Relaxed structures from a DFT study of Si on Hf's site next to a vacancy of O in HfO2 (P21/c); at a 3-fold site of O

They can include metastable forms, forms that only their symmetry keeps from distorting, and reference structures, such as a clean host or a free molecule. Many lattices were held, and may come from another functional. Learned potentials proposed many of the starting structures, and made any amorphous part.

A supercell with the defect (31 Hf, 63 O and 1 Si atoms, charge -1, net moment 1 μB), relaxed in r2SCAN:
95
Lattice="1.7293 0 -10.4475 9.3624 0 5.2101 -5.1136 -10.3633 0.0068" pbc="T T T"
O -1.246 -8.732 -9.63
Hf 0.438 -2.329 -9.361
Si -1.663 -10.142 -8.78
O -0.77 -6.072 -8.634
O 1.053 -3.904 -7.966
O 1.055 -9.016 -7.936
O 1.566 -6.516 -7.73
O 1.43 -1.454 -7.68
O -1.683 -9.485 -7.171
O 3.373 -4.316 -7.03
Hf -0.019 -5.399 -6.752
Hf 5.086 -5.41 -6.747
Hf 5.154 -0.2 -6.669
Hf 2.217 -7.973 -6.297
Hf 2.17 -2.812 -6.335
Hf 7.306 -2.825 -6.301
O 3.916 -1.703 -6.085
O -1.2 -6.914 -6.048
O 3.896 -6.876 -6.036
O 5.638 -8.992 -5.467
O 0.636 -9.097 -5.316
O 0.619 -3.923 -5.336
O 5.719 -3.929 -5.335
O 1.103 -6.428 -5.109
O 6.253 -6.433 -5.118
O 1.123 -1.252 -5.117
O 6.224 -1.263 -5.093
O -2.134 -8.704 -4.502
O 2.925 -8.621 -4.4
O 8.059 -3.475 -4.438
O 2.932 -3.446 -4.409
Hf -0.466 -7.554 -4.155
Hf 4.715 -7.629 -4.125
Hf -0.453 -2.358 -4.146
Hf 4.65 -2.381 -4.139
Hf -3.358 -10.15 -3.708
Hf 1.769 -10.139 -3.673
Hf 1.773 -4.961 -3.685
Hf 6.877 -4.965 -3.709
O -1.654 -6.083 -3.408
O 3.495 -6.049 -3.425
O 3.486 -0.879 -3.419
O 8.567 -0.862 -3.435
O 0.172 -9.019 -2.722
O 0.179 -3.842 -2.722
O 5.306 -3.836 -2.722
O 5.16 -8.923 -2.595
O 0.679 -6.516 -2.5
O 5.831 -6.481 -2.515
O 0.697 -1.325 -2.548
O 5.782 -1.334 -2.495
O -2.595 -9.472 -1.83
O 2.467 -9.527 -1.782
O 2.498 -4.317 -1.78
O 7.626 -4.305 -1.815
Hf 4.215 -5.406 -1.553
Hf 9.394 -0.206 -1.584
Hf -0.89 -5.42 -1.515
Hf 4.224 -0.206 -1.532
Hf 1.334 -7.999 -1.095
Hf 6.404 -8.001 -1.137
Hf 1.276 -2.765 -1.084
Hf 6.461 -2.795 -1.091
O -2.078 -6.905 -0.768
O 3.056 -6.92 -0.816
O 3.024 -1.682 -0.765
O 8.148 -1.707 -0.802
O -0.233 -9.109 -0.107
O 4.879 -9.112 -0.079
O -0.23 -3.977 -0.11
O 4.84 -3.901 -0.099
O 0.136 -1.37 -0.045
O 0.267 -6.454 0.113
O 5.371 -6.437 0.086
O 5.358 -1.255 0.115
O 2.066 -8.632 0.823
O 7.18 -3.474 0.797
O 2.036 -3.359 0.871
Hf 3.803 -7.564 1.078
Hf -1.282 -7.532 1.094
Hf 3.811 -2.403 1.059
Hf 0.9 -10.137 1.532
Hf 0.9 -4.955 1.523
Hf 6.006 -4.973 1.522
O 2.639 -6.026 1.779
O 7.705 -0.886 1.815
O 4.449 -9.043 2.472
O 4.445 -3.861 2.49
O 4.928 -6.54 2.714
O 4.804 -1.351 2.691
O 1.598 -9.513 3.427
O 6.755 -4.321 3.405
Hf 8.483 -0.214 3.723
Hf 5.535 -8.026 4.137
O 7.182 -1.663 4.414

A supercell with the defect (31 Hf, 63 O and 1 Si atoms, charge -1, net moment 1 μB), relaxed in HSE06:
95
Lattice="1.7293 0 -10.4475 9.3624 0 5.2101 -5.1136 -10.3633 0.0068" pbc="T T T"
O -1.234 -8.74 -9.643
Hf 0.43 -2.33 -9.36
Si -1.663 -10.133 -8.778
O -0.777 -6.085 -8.619
O 1.064 -3.91 -7.975
O 1.066 -9.021 -7.945
O 1.555 -6.518 -7.722
O 1.409 -1.464 -7.671
O -1.671 -9.466 -7.178
O 3.383 -4.303 -7.046
Hf -0.023 -5.401 -6.752
Hf 5.08 -5.413 -6.746
Hf 5.149 -0.2 -6.67
Hf 2.222 -7.975 -6.297
Hf 2.172 -2.814 -6.337
Hf 7.311 -2.827 -6.301
O 3.906 -1.69 -6.074
O -1.212 -6.897 -6.029
O 3.886 -6.861 -6.018
O 5.645 -8.988 -5.477
O 0.646 -9.096 -5.325
O 0.63 -3.922 -5.345
O 5.73 -3.928 -5.343
O 1.093 -6.43 -5.102
O 6.243 -6.436 -5.111
O 1.113 -1.253 -5.112
O 6.21 -1.264 -5.089
O -2.126 -8.715 -4.513
O 8.069 -3.491 -4.456
O 2.935 -8.639 -4.417
O 2.942 -3.462 -4.426
Hf -0.471 -7.555 -4.155
Hf 4.712 -7.634 -4.126
Hf -0.456 -2.357 -4.147
Hf 4.645 -2.381 -4.141
Hf -3.355 -10.15 -3.708
Hf 1.772 -10.139 -3.674
Hf 1.778 -4.961 -3.685
Hf 6.88 -4.967 -3.708
O -1.661 -6.097 -3.391
O 3.486 -6.065 -3.408
O 3.477 -0.894 -3.405
O 8.556 -0.876 -3.419
O 0.181 -9.021 -2.73
O 0.192 -3.842 -2.73
O 5.316 -3.837 -2.732
O 5.167 -8.921 -2.594
O 0.669 -6.515 -2.491
O 5.823 -6.478 -2.508
O 0.688 -1.322 -2.545
O 5.772 -1.332 -2.49
O -2.586 -9.459 -1.844
O 2.474 -9.512 -1.799
O 2.509 -4.304 -1.798
O 7.637 -4.29 -1.833
Hf 4.209 -5.407 -1.556
Hf 9.39 -0.204 -1.585
Hf -0.891 -5.422 -1.513
Hf 4.219 -0.207 -1.532
Hf 1.338 -8 -1.095
Hf 6.405 -7.998 -1.135
Hf 1.279 -2.763 -1.083
Hf 6.467 -2.795 -1.094
O -2.084 -6.893 -0.753
O 3.048 -6.906 -0.799
O 8.138 -1.692 -0.785
O 3.016 -1.667 -0.748
O -0.221 -9.11 -0.115
O 4.89 -9.109 -0.082
O -0.215 -3.983 -0.117
O 4.85 -3.897 -0.107
O 0.121 -1.385 -0.052
O 0.258 -6.459 0.122
O 5.36 -6.437 0.094
O 5.351 -1.258 0.12
O 2.078 -8.65 0.805
O 7.191 -3.491 0.778
O 2.049 -3.376 0.854
Hf 3.8 -7.565 1.079
Hf -1.284 -7.531 1.095
Hf 3.818 -2.412 1.052
Hf 0.905 -10.136 1.53
Hf 0.904 -4.955 1.523
Hf 6.015 -4.974 1.522
O 2.628 -6.045 1.798
O 7.694 -0.904 1.833
O 4.46 -9.045 2.465
O 4.459 -3.868 2.481
O 4.919 -6.54 2.723
O 4.789 -1.355 2.695
O 1.609 -9.496 3.408
O 6.768 -4.306 3.389
Hf 8.479 -0.217 3.722
Hf 5.538 -8.026 4.136
O 7.165 -1.644 4.433

A supercell with the defect (31 Hf, 63 O and 1 Si atoms, charge -1, net moment 1 μB), relaxed in PBEsol:
95
Lattice="1.7293 0 -10.4475 9.3624 0 5.2101 -5.1136 -10.3633 0.0068" pbc="T T T"
O -1.252 -8.731 -9.633
Hf 0.44 -2.325 -9.361
Si -1.698 -10.156 -8.785
O -0.771 -6.069 -8.633
O 1.054 -3.898 -7.963
O 1.05 -9.018 -7.933
O 1.565 -6.517 -7.73
O 1.442 -1.445 -7.687
O -1.68 -9.486 -7.162
O 3.376 -4.316 -7.031
Hf -0.016 -5.404 -6.75
Hf 5.088 -5.415 -6.746
Hf 5.158 -0.201 -6.667
Hf 2.214 -7.977 -6.296
Hf 2.17 -2.814 -6.336
Hf 7.305 -2.828 -6.301
O 3.919 -1.703 -6.085
O -1.201 -6.913 -6.045
O 3.894 -6.877 -6.034
O 5.635 -8.993 -5.466
O 0.637 -9.097 -5.311
O 0.622 -3.923 -5.334
O 5.721 -3.928 -5.334
O 1.103 -6.426 -5.109
O 6.252 -6.431 -5.12
O 1.123 -1.251 -5.12
O 6.228 -1.261 -5.094
O -2.134 -8.699 -4.497
O 2.927 -8.619 -4.399
O 8.063 -3.473 -4.438
O 2.935 -3.444 -4.411
Hf -0.463 -7.548 -4.152
Hf 4.719 -7.624 -4.124
Hf -0.452 -2.353 -4.146
Hf 4.655 -2.375 -4.139
Hf -3.359 -10.145 -3.708
Hf 1.769 -10.133 -3.671
Hf 1.773 -4.955 -3.686
Hf 6.875 -4.959 -3.709
O -1.655 -6.08 -3.405
O 3.494 -6.049 -3.424
O 3.485 -0.877 -3.418
O 8.567 -0.863 -3.431
O 0.172 -9.017 -2.717
O 0.18 -3.841 -2.72
O 5.307 -3.834 -2.721
O 5.167 -8.928 -2.597
O 0.678 -6.516 -2.5
O 5.831 -6.483 -2.517
O 0.695 -1.325 -2.549
O 5.781 -1.335 -2.497
O -2.595 -9.475 -1.83
O 2.471 -9.526 -1.781
O 2.501 -4.316 -1.783
O 7.628 -4.305 -1.815
Hf 4.217 -5.411 -1.554
Hf 9.397 -0.21 -1.582
Hf -0.888 -5.425 -1.513
Hf 4.225 -0.211 -1.529
Hf 1.33 -8.003 -1.093
Hf 6.405 -8.005 -1.137
Hf 1.273 -2.77 -1.085
Hf 6.46 -2.8 -1.091
O -2.081 -6.906 -0.767
O 3.053 -6.919 -0.814
O 3.021 -1.683 -0.764
O 8.148 -1.707 -0.801
O -0.234 -9.11 -0.103
O 4.88 -9.111 -0.079
O -0.231 -3.974 -0.107
O 4.842 -3.902 -0.097
O 0.144 -1.36 -0.04
O 0.263 -6.453 0.112
O 5.37 -6.436 0.084
O 5.358 -1.255 0.113
O 2.067 -8.631 0.823
O 7.182 -3.473 0.797
O 2.038 -3.361 0.867
Hf 3.805 -7.559 1.078
Hf -1.287 -7.531 1.095
Hf 3.813 -2.402 1.057
Hf 0.895 -10.133 1.531
Hf 0.897 -4.952 1.523
Hf 6.004 -4.968 1.521
O 2.636 -6.027 1.782
O 7.702 -0.885 1.815
O 4.449 -9.042 2.472
O 4.446 -3.861 2.492
O 4.927 -6.541 2.712
O 4.804 -1.353 2.69
O 1.597 -9.515 3.427
O 6.757 -4.321 3.405
Hf 8.485 -0.216 3.72
Hf 5.533 -8.031 4.136
O 7.185 -1.662 4.417

A supercell with the defect (31 Hf, 63 O and 1 Si atoms, charge -1, net moment 1 μB), relaxed in RPBE:
95
Lattice="1.7293 0 -10.4475 9.3624 0 5.2101 -5.1136 -10.3633 0.0068" pbc="T T T"
O -1.263 -8.747 -9.613
Hf 0.455 -2.322 -9.361
Si -1.685 -10.197 -8.792
O -0.76 -6.052 -8.66
O 1.036 -3.888 -7.955
O 1.034 -9.015 -7.926
O 1.578 -6.519 -7.74
O 1.481 -1.426 -7.703
O -1.706 -9.534 -7.162
O 3.349 -4.351 -6.995
Hf -0.017 -5.399 -6.75
Hf 5.091 -5.408 -6.746
Hf 5.158 -0.2 -6.671
Hf 2.211 -7.973 -6.295
Hf 2.17 -2.807 -6.338
Hf 7.304 -2.823 -6.295
O -1.176 -6.95 -6.082
O 3.917 -6.908 -6.071
O 3.943 -1.737 -6.116
O 5.632 -9.006 -5.443
O 0.622 -9.101 -5.303
O 0.607 -3.925 -5.326
O 5.705 -3.934 -5.321
O 1.117 -6.421 -5.116
O 6.268 -6.431 -5.124
O 6.245 -1.26 -5.096
O 1.139 -1.248 -5.13
O -2.146 -8.683 -4.484
O 2.903 -8.584 -4.366
O 2.912 -3.412 -4.379
O 8.046 -3.442 -4.403
Hf -0.463 -7.55 -4.153
Hf 4.718 -7.625 -4.123
Hf -0.451 -2.357 -4.147
Hf 4.656 -2.38 -4.137
Hf -3.36 -10.146 -3.709
Hf 1.768 -10.135 -3.668
Hf 1.771 -4.956 -3.682
Hf 6.874 -4.959 -3.706
O 3.514 -6.014 -3.453
O 8.591 -0.834 -3.465
O -1.643 -6.054 -3.436
O 3.504 -0.851 -3.446
O 0.16 -9.011 -2.71
O 0.16 -3.839 -2.712
O 5.291 -3.83 -2.708
O 5.164 -8.934 -2.606
O 0.71 -1.33 -2.552
O 0.691 -6.516 -2.507
O 5.841 -6.489 -2.522
O 5.795 -1.335 -2.499
O -2.606 -9.489 -1.815
O 7.602 -4.337 -1.778
O 2.455 -9.554 -1.748
O 2.479 -4.336 -1.744
Hf 9.404 -0.208 -1.588
Hf -0.892 -5.419 -1.515
Hf 4.22 -5.4 -1.547
Hf 4.228 -0.204 -1.53
Hf 1.332 -7.996 -1.092
Hf 6.41 -8.009 -1.147
Hf 1.27 -2.761 -1.08
Hf 6.451 -2.795 -1.081
O -2.069 -6.932 -0.791
O 3.074 -6.945 -0.845
O 3.029 -1.693 -0.779
O 8.168 -1.737 -0.833
O -0.245 -9.11 -0.097
O 4.866 -9.113 -0.078
O -0.249 -3.968 -0.101
O 4.816 -3.9 -0.083
O 0.171 -1.329 -0.025
O 0.272 -6.447 0.105
O 5.389 -6.432 0.076
O 5.363 -1.249 0.114
O 7.16 -3.442 0.833
O 2.045 -8.593 0.859
O 2 -3.314 0.917
Hf 3.807 -7.559 1.076
Hf -1.29 -7.541 1.092
Hf 3.784 -2.373 1.079
Hf 0.897 -10.136 1.535
Hf 0.894 -4.955 1.525
Hf 5.99 -4.966 1.523
O 2.663 -5.983 1.742
O 7.727 -0.85 1.781
O 4.434 -9.04 2.48
O 4.423 -3.844 2.505
O 4.939 -6.543 2.706
O 4.826 -1.343 2.69
O 6.729 -4.352 3.437
O 1.574 -9.548 3.465
Hf 8.489 -0.208 3.723
Hf 5.528 -8.033 4.143
O 7.222 -1.704 4.378
